Relaxed structures: Fm-3m PbTe(100) on C2/m Sc2Si2O7(010)

4 cells of PbTe(100) on 3 of Sc2Si2O7(010), with [011] along [001]; the film is strained by +4.0% and +1.3% in the plane and −0.2% along its normal. The learned potential PET-MAD placed the film on the substrate, for up to three pairs of terminations. DFT then relaxed up to 6 Å on each side of the interface, with the rest of the substrate held and the rest of the film rigid, and the same atoms of each slab alone.

The interface (105 O, 28 Pb, 30 Sc, 30 Si and 28 Te atoms), relaxed in r2SCAN+rVV10:
221
Lattice="4.681 0 0 0.3818 19.0594 0 0 0 56" pbc="T T F"
O 0.714 1.758 7.066
Sc 3.964 3.176 7.147
O 2.531 4.596 7.063
O 3.962 8.111 7.066
Sc 2.531 9.529 7.147
O 1.098 10.949 7.063
O 2.529 14.464 7.066
Sc 1.098 15.883 7.147
O 4.346 17.302 7.063
O 2.34 0 8.253
O 0.907 6.353 8.253
O 4.155 12.706 8.253
Si 1.558 1.4 8.392
Si 1.691 4.953 8.391
Si 4.806 7.753 8.392
Si 0.258 11.306 8.391
Si 3.373 14.107 8.392
Si 3.506 17.659 8.391
O 2.842 2.424 8.593
O 0.405 3.931 8.594
O 1.409 8.777 8.593
O 3.652 10.284 8.594
O 4.657 15.13 8.593
O 2.219 16.637 8.594
O 0.653 1.441 9.765
O 2.595 4.913 9.765
O 3.901 7.794 9.765
O 1.162 11.266 9.765
O 2.468 14.147 9.765
O 4.41 17.619 9.765
Sc 3.964 3.177 10.172
Sc 2.531 9.531 10.172
Sc 1.098 15.884 10.172
Sc 0 0.001 11.102
Sc 3.248 6.354 11.102
Sc 1.815 12.707 11.102
O 3.315 1.674 11.418
O 4.612 4.68 11.419
O 1.882 8.027 11.418
O 3.179 11.034 11.419
O 0.449 14.381 11.418
O 1.746 17.387 11.419
O 1.155 0.674 12.746
Si 2.374 1.752 12.746
O 1.624 3.177 12.746
Si 0.874 4.601 12.746
O 2.093 5.679 12.746
O 4.403 7.027 12.746
Si 0.941 8.105 12.746
O 0.191 9.53 12.746
Si 4.122 10.954 12.746
O 0.66 12.033 12.746
O 2.97 13.38 12.746
Si 4.189 14.458 12.746
O 3.439 15.883 12.746
Si 2.689 17.307 12.746
O 3.908 18.386 12.746
O 3.303 1.675 14.086
O 4.626 4.678 14.086
O 1.869 8.028 14.086
O 3.193 11.031 14.086
O 0.436 14.381 14.086
O 1.76 17.385 14.086
Sc 0 0 14.365
Sc 3.248 6.353 14.365
Sc 1.815 12.706 14.365
Sc 3.964 3.177 15.374
Sc 2.531 9.53 15.374
Sc 1.098 15.883 15.374
O 0.662 1.502 15.653
O 2.586 4.851 15.653
O 3.91 7.855 15.653
O 1.153 11.204 15.653
O 2.477 14.208 15.653
O 4.401 17.558 15.653
O 2.341 0 16.994
Si 1.591 1.424 16.994
O 2.809 2.503 16.994
O 0.439 3.85 16.994
Si 1.657 4.929 16.994
O 0.907 6.353 16.994
Si 0.158 7.778 16.994
O 1.376 8.856 16.994
O 3.687 10.203 16.994
Si 4.905 11.282 16.994
O 4.155 12.706 16.994
Si 3.406 14.131 16.994
O 4.624 15.209 16.994
O 2.253 16.556 16.994
Si 3.472 17.635 16.994
O 0.662 1.502 18.334
O 2.586 4.851 18.334
O 3.91 7.855 18.334
O 1.153 11.204 18.334
O 2.477 14.208 18.334
O 4.401 17.558 18.334
Sc 3.964 3.177 18.614
Sc 2.531 9.53 18.614
Sc 1.098 15.883 18.614
Sc 0 0 19.622
Sc 3.248 6.353 19.622
Sc 1.815 12.706 19.622
O 3.303 1.675 19.902
O 4.626 4.678 19.902
O 1.869 8.028 19.902
O 3.193 11.031 19.902
O 0.436 14.381 19.902
O 1.76 17.385 19.902
O 1.155 0.674 21.242
Si 2.374 1.752 21.242
O 1.624 3.177 21.242
Si 0.874 4.601 21.242
O 2.093 5.679 21.242
O 4.403 7.027 21.242
Si 0.941 8.105 21.242
O 0.191 9.53 21.242
Si 4.122 10.954 21.242
O 0.66 12.033 21.242
O 2.97 13.38 21.242
Si 4.189 14.458 21.242
O 3.439 15.883 21.242
Si 2.689 17.307 21.242
O 3.908 18.386 21.242
O 3.306 1.687 22.584
O 4.623 4.666 22.584
O 1.871 8.02 22.572
O 3.179 11.033 22.574
O 0.451 14.38 22.574
O 1.758 17.392 22.572
Sc 0.003 0.018 22.854
Sc 3.245 6.336 22.853
Sc 1.815 12.706 22.886
Sc 2.508 9.531 23.826
Sc 1.12 15.882 23.826
Sc 3.965 3.177 23.884
O 0.687 1.506 24.126
O 2.559 4.843 24.118
O 3.881 7.812 24.153
O 1.129 11.231 24.196
O 2.5 14.182 24.196
O 4.427 17.603 24.154
O 1.368 8.751 25.4
O 3.618 10.232 25.442
O 4.691 15.182 25.441
O 2.259 16.663 25.4
Si 1.527 1.42 25.528
O 2.771 2.505 25.532
O 0.479 3.848 25.529
Si 1.72 4.936 25.52
Si 4.786 7.716 25.503
Si 3.522 17.697 25.504
O 2.384 0.053 25.607
O 0.862 6.301 25.593
Si 4.888 11.275 25.56
Si 3.423 14.137 25.559
O 4.156 12.707 25.662
O 2.78 4.889 26.746
O 0.471 1.473 26.759
O 3.884 7.923 26.842
O 4.423 17.488 26.843
Sc 2.424 9.486 26.926
O 1.052 10.932 26.89
O 2.577 14.481 26.89
Sc 1.205 15.925 26.926
Sc 3.964 3.18 27.057
Pb 4.117 0.114 28.568
Pb 3.795 6.231 28.576
Te 1.651 3.178 29.25
Te 1.677 8.182 29.49
Te 1.936 17.225 29.497
Te 1.807 12.705 29.577
Pb 4.233 10.589 29.707
Pb 4.073 14.825 29.707
Pb 1.709 3.235 32.322
Te 3.918 0.804 32.578
Te 4.037 5.578 32.568
Pb 1.747 7.77 32.733
Te 4.116 10.33 32.673
Pb 1.829 12.73 32.71
Te 4.161 15.06 32.673
Pb 1.977 17.728 32.739
Pb 3.926 0.806 35.898
Te 1.633 3.189 35.898
Pb 4.021 5.571 35.898
Te 1.728 7.953 35.898
Pb 4.117 10.336 35.898
Te 1.824 12.718 35.898
Pb 4.212 15.101 35.898
Te 1.919 17.483 35.898
Te 3.926 0.806 39.144
Pb 1.633 3.189 39.144
Te 4.021 5.571 39.144
Pb 1.728 7.953 39.144
Te 4.117 10.336 39.144
Pb 1.824 12.718 39.144
Te 4.212 15.101 39.144
Pb 1.919 17.483 39.144
Pb 3.926 0.806 42.39
Te 1.633 3.189 42.39
Pb 4.021 5.571 42.39
Te 1.728 7.953 42.39
Pb 4.117 10.336 42.39
Te 1.824 12.718 42.39
Pb 4.212 15.101 42.39
Te 1.919 17.483 42.39
Te 3.918 0.793 45.725
Te 4.013 5.558 45.725
Te 4.109 10.322 45.725
Te 4.204 15.087 45.725
Pb 1.644 3.196 45.822
Pb 1.739 7.961 45.822
Pb 1.835 12.726 45.822
Pb 1.93 17.491 45.822
Pb 3.92 0.82 48.767
Pb 4.015 5.585 48.767
Pb 4.111 10.35 48.767
Pb 4.206 15.115 48.767
Te 1.626 3.182 48.914
Te 1.721 7.947 48.914
Te 1.817 12.712 48.914
Te 1.912 17.477 48.914

The strained slab of Fm-3m PbTe(100) alone (28 Pb and 28 Te atoms), relaxed in r2SCAN+rVV10:
56
Lattice="4.681 0 0 0.3818 19.0594 0 0 0 33.6" pbc="T T F"
Te 1.582 3.1 7.042
Te 1.671 7.861 7.037
Te 1.773 12.628 7.045
Te 1.87 17.392 7.041
Pb 3.994 0.966 7.17
Pb 4.087 5.729 7.162
Pb 4.179 10.495 7.167
Pb 4.28 15.257 7.164
Te 3.883 0.725 10.216
Pb 1.639 3.188 10.152
Te 3.977 5.49 10.215
Pb 1.735 7.959 10.152
Te 4.074 10.254 10.217
Pb 1.831 12.717 10.152
Te 4.17 15.021 10.217
Pb 1.927 17.487 10.153
Pb 3.933 0.817 13.547
Te 1.64 3.199 13.547
Pb 4.028 5.582 13.547
Te 1.735 7.964 13.547
Pb 4.124 10.347 13.547
Te 1.831 12.729 13.547
Pb 4.219 15.111 13.547
Te 1.926 17.494 13.547
Te 3.933 0.817 16.793
Pb 1.64 3.199 16.793
Te 4.028 5.582 16.793
Pb 1.735 7.964 16.793
Te 4.124 10.347 16.793
Pb 1.831 12.729 16.793
Te 4.219 15.111 16.793
Pb 1.926 17.494 16.793
Pb 3.933 0.817 20.039
Te 1.64 3.199 20.039
Pb 4.028 5.582 20.039
Te 1.735 7.964 20.039
Pb 4.124 10.347 20.039
Te 1.831 12.729 20.039
Pb 4.219 15.111 20.039
Te 1.926 17.494 20.039
Te 3.925 0.803 23.374
Te 4.02 5.568 23.374
Te 4.115 10.333 23.374
Te 4.211 15.098 23.374
Pb 1.65 3.207 23.471
Pb 1.746 7.972 23.471
Pb 1.841 12.736 23.471
Pb 1.937 17.501 23.471
Pb 3.927 0.831 26.416
Pb 4.022 5.596 26.416
Pb 4.117 10.361 26.416
Pb 4.213 15.125 26.416
Te 1.633 3.193 26.564
Te 1.728 7.958 26.564
Te 1.824 12.723 26.564
Te 1.919 17.487 26.564
